Relaxed surfaces of InGaO3 (P63/mmc)

Miller indices refer to the conventional cell with roughly a = 3.3 Å, c = 12.0 Å. A slab's termination, or an adsorbate's site, needn't be the most stable one. Unless it was free, the lattice is the bulk crystal's, which may come from another functional.

A (11-20) slab (10 Ga, 10 In and 30 O atoms), relaxed in r2SCAN:
50
Lattice="5.752 0 0 0 12.0451 0 0 0 20.9818" pbc="T T F"
O 1.747 1.118 7.102
O 1.747 4.905 7.102
O 4.005 7.14 7.102
O 4.005 10.927 7.102
O 5.475 3.011 7.169
O 0.277 9.034 7.169
In 0 0 7.261
In 0 6.023 7.261
Ga 1.529 3.011 7.363
Ga 4.223 9.034 7.363
In 2.876 0 8.74
In 2.876 6.023 8.74
O 4.726 1.029 8.842
O 2.742 3.011 8.826
Ga 4.647 3.011 8.806
O 4.726 4.994 8.842
O 1.026 7.051 8.842
Ga 1.105 9.034 8.806
O 3.009 9.034 8.826
O 1.026 11.016 8.842
In 0 0 10.491
O 1.893 1.055 10.491
Ga 1.8 3.011 10.491
O 5.617 3.011 10.491
O 1.893 4.967 10.491
In 0 6.023 10.491
O 3.859 7.078 10.491
O 0.134 9.034 10.491
Ga 3.952 9.034 10.491
O 3.859 10.99 10.491
O 4.726 1.029 12.14
O 4.726 4.994 12.14
O 1.026 7.051 12.14
O 1.026 11.016 12.14
In 2.876 0 12.242
O 2.742 3.011 12.156
Ga 4.647 3.011 12.175
In 2.876 6.023 12.242
Ga 1.105 9.034 12.175
O 3.009 9.034 12.156
Ga 1.529 3.011 13.619
Ga 4.223 9.034 13.619
In 0 0 13.721
In 0 6.023 13.721
O 5.475 3.011 13.812
O 0.277 9.034 13.812
O 1.747 1.118 13.88
O 1.747 4.905 13.88
O 4.005 7.14 13.88
O 4.005 10.927 13.88

A (11-20) slab with F added as an adsorbate (1 F, 10 Ga, 10 In and 30 O atoms, net moment 1 μB), relaxed in r2SCAN with the first 30 atoms held:
51
Lattice="5.752 0 0 0 12.0451 0 0 0 20.9818" pbc="T T F"
O 1.747 1.118 5.852
O 5.475 3.011 5.919
O 1.747 4.905 5.852
O 4.005 7.14 5.852
O 0.277 9.034 5.919
O 4.005 10.927 5.852
In 0 0 6.011
In 0 6.023 6.011
Ga 1.529 3.011 6.113
Ga 4.223 9.034 6.113
In 2.876 0 7.49
In 2.876 6.023 7.49
O 4.726 1.029 7.592
O 2.742 3.011 7.576
Ga 4.647 3.011 7.556
O 4.726 4.994 7.592
O 1.026 7.051 7.592
Ga 1.105 9.034 7.556
O 3.009 9.034 7.576
O 1.026 11.016 7.592
In 0 0 9.241
O 1.893 1.055 9.241
Ga 1.8 3.011 9.241
O 5.617 3.011 9.241
O 1.893 4.967 9.241
In 0 6.023 9.241
O 3.859 7.078 9.241
O 0.134 9.034 9.241
Ga 3.952 9.034 9.241
O 3.859 10.99 9.241
O 1.085 10.985 10.763
O 2.819 2.965 10.885
Ga 4.703 2.969 10.901
O 4.724 4.975 10.948
O 0.99 7.1 10.904
Ga 1.111 9.05 10.892
O 3.006 8.971 10.888
In 2.866 0.059 11
O 4.773 0.997 10.984
In 2.864 6.043 10.993
O 0.065 3.042 12.417
Ga 4.162 9.05 12.382
In 5.749 6.052 12.487
O 0.236 9.288 12.524
In 0.022 11.714 12.469
O 1.61 0.987 12.579
Ga 1.924 2.966 12.57
O 1.728 4.991 12.574
O 4.039 7.184 12.658
O 3.864 10.896 12.655
F 3.208 2.961 13.781

A (11-20) slab with F added as an adsorbate (1 F, 10 Ga, 10 In and 30 O atoms, net moment 1 μB), relaxed in r2SCAN with the first 30 atoms held:
51
Lattice="5.752 0 0 0 12.0451 0 0 0 20.9818" pbc="T T F"
O 1.747 1.118 5.852
O 5.475 3.011 5.919
O 1.747 4.905 5.852
O 4.005 7.14 5.852
O 0.277 9.034 5.919
O 4.005 10.927 5.852
In 0 0 6.011
In 0 6.023 6.011
Ga 1.529 3.011 6.113
Ga 4.223 9.034 6.113
In 2.876 0 7.49
In 2.876 6.023 7.49
O 4.726 1.029 7.592
O 2.742 3.011 7.576
Ga 4.647 3.011 7.556
O 4.726 4.994 7.592
O 1.026 7.051 7.592
Ga 1.105 9.034 7.556
O 3.009 9.034 7.576
O 1.026 11.016 7.592
In 0 0 9.241
O 1.893 1.055 9.241
Ga 1.8 3.011 9.241
O 5.617 3.011 9.241
O 1.893 4.967 9.241
In 0 6.023 9.241
O 3.859 7.078 9.241
O 0.134 9.034 9.241
Ga 3.952 9.034 9.241
O 3.859 10.99 9.241
O 4.671 1.029 10.778
O 2.798 3.005 10.839
Ga 4.673 3.021 10.908
Ga 1.109 9.04 10.856
O 2.968 9.174 10.86
O 4.79 4.984 11.002
In 2.886 5.99 11.033
O 1.021 7.083 10.977
O 0.959 11.036 10.995
In 2.87 11.998 10.992
Ga 1.66 2.99 12.37
Ga 4.106 9.124 12.382
In 5.729 0.358 12.474
O 5.578 2.689 12.505
O 1.803 4.822 12.524
O 3.994 7.291 12.487
O 0.239 9.041 12.517
O 1.931 1.12 12.647
O 4.113 10.984 12.628
In 0.019 6.02 12.667
F 5.718 6.053 14.617

A (11-20) slab (10 Ga, 10 In and 30 O atoms), relaxed in r2SCAN with the first 30 atoms held:
50
Lattice="5.752 0 0 0 12.0451 0 0 0 20.9818" pbc="T T F"
O 1.747 1.118 5.852
O 5.475 3.011 5.919
O 1.747 4.905 5.852
O 4.005 7.14 5.852
O 0.277 9.034 5.919
O 4.005 10.927 5.852
In 0 0 6.011
In 0 6.023 6.011
Ga 1.529 3.011 6.113
Ga 4.223 9.034 6.113
In 2.876 0 7.49
In 2.876 6.023 7.49
O 4.726 1.029 7.592
O 2.742 3.011 7.576
Ga 4.647 3.011 7.556
O 4.726 4.994 7.592
O 1.026 7.051 7.592
Ga 1.105 9.034 7.556
O 3.009 9.034 7.576
O 1.026 11.016 7.592
In 0 0 9.241
O 1.893 1.055 9.241
Ga 1.8 3.011 9.241
O 5.617 3.011 9.241
O 1.893 4.967 9.241
In 0 6.023 9.241
O 3.859 7.078 9.241
O 0.134 9.034 9.241
Ga 3.952 9.034 9.241
O 3.859 10.99 9.241
O 4.639 4.971 10.777
O 1.113 10.993 10.777
O 2.748 2.894 10.907
Ga 4.644 2.99 10.915
O 3.004 8.916 10.907
Ga 1.108 9.012 10.916
In 2.883 0.08 11.006
O 4.794 1.01 10.994
In 2.87 6.103 11.005
O 0.958 7.033 10.994
Ga 1.553 2.967 12.385
Ga 4.2 8.989 12.385
O 5.499 3.315 12.539
In 5.718 5.687 12.456
O 0.253 9.338 12.54
In 0.035 11.709 12.457
O 1.622 1.08 12.631
O 1.885 4.85 12.635
O 4.13 7.102 12.631
O 3.867 10.873 12.634

A (11-20) slab (10 Ga, 10 In and 30 O atoms), relaxed in HSE06+D4 with the first 30 atoms held:
50
Lattice="5.752 0 0 0 12.0451 0 0 0 20.9818" pbc="T T F"
O 1.747 1.118 5.852
O 5.475 3.011 5.919
O 1.747 4.905 5.852
O 4.005 7.14 5.852
O 0.277 9.034 5.919
O 4.005 10.927 5.852
In 0 0 6.011
In 0 6.023 6.011
Ga 1.529 3.011 6.113
Ga 4.223 9.034 6.113
In 2.876 0 7.49
In 2.876 6.023 7.49
O 4.726 1.029 7.592
O 2.742 3.011 7.576
Ga 4.647 3.011 7.556
O 4.726 4.994 7.592
O 1.026 7.051 7.592
Ga 1.105 9.034 7.556
O 3.009 9.034 7.576
O 1.026 11.016 7.592
In 0 0 9.241
O 1.893 1.055 9.241
Ga 1.8 3.011 9.241
O 5.617 3.011 9.241
O 1.893 4.967 9.241
In 0 6.023 9.241
O 3.859 7.078 9.241
O 0.134 9.034 9.241
Ga 3.952 9.034 9.241
O 3.859 10.99 9.241
O 4.639 4.974 10.758
O 1.113 10.997 10.758
O 2.749 2.905 10.89
Ga 4.639 2.988 10.893
O 3.003 8.927 10.89
Ga 1.113 9.01 10.893
In 2.881 0.069 10.98
O 4.779 1.006 10.965
In 2.871 6.091 10.98
O 0.973 7.029 10.965
Ga 1.548 2.965 12.354
In 5.721 5.694 12.415
Ga 4.204 8.987 12.354
In 0.031 11.717 12.416
O 5.501 3.312 12.502
O 0.251 9.334 12.502
O 1.612 1.076 12.592
O 1.868 4.851 12.601
O 4.14 7.098 12.592
O 3.884 10.873 12.601

A (11-20) slab with F added as an adsorbate (1 F, 10 Ga, 10 In and 30 O atoms, net moment 1 μB), relaxed in HSE06+D4 with the first 30 atoms held:
51
Lattice="5.752 0 0 0 12.0451 0 0 0 20.9818" pbc="T T F"
O 1.747 1.118 5.852
O 5.475 3.011 5.919
O 1.747 4.905 5.852
O 4.005 7.14 5.852
O 0.277 9.034 5.919
O 4.005 10.927 5.852
In 0 0 6.011
In 0 6.023 6.011
Ga 1.529 3.011 6.113
Ga 4.223 9.034 6.113
In 2.876 0 7.49
In 2.876 6.023 7.49
O 4.726 1.029 7.592
O 2.742 3.011 7.576
Ga 4.647 3.011 7.556
O 4.726 4.994 7.592
O 1.026 7.051 7.592
Ga 1.105 9.034 7.556
O 3.009 9.034 7.576
O 1.026 11.016 7.592
In 0 0 9.241
O 1.893 1.055 9.241
Ga 1.8 3.011 9.241
O 5.617 3.011 9.241
O 1.893 4.967 9.241
In 0 6.023 9.241
O 3.859 7.078 9.241
O 0.134 9.034 9.241
Ga 3.952 9.034 9.241
O 3.859 10.99 9.241
O 1.083 10.987 10.745
O 2.81 2.973 10.874
Ga 4.681 2.968 10.865
O 4.718 4.97 10.93
O 1.002 7.095 10.875
Ga 1.116 9.05 10.871
O 3.003 8.981 10.871
In 2.866 0.051 10.979
O 4.76 1.006 10.956
In 2.86 6.028 10.97
Ga 4.171 9.052 12.349
O 0.014 3.028 12.423
In 5.745 6.07 12.442
In 0.026 11.731 12.428
O 1.608 0.991 12.521
O 1.685 4.97 12.511
O 0.239 9.271 12.49
Ga 1.903 2.955 12.551
O 4.042 7.185 12.616
O 3.893 10.9 12.614
F 3.135 2.975 13.818
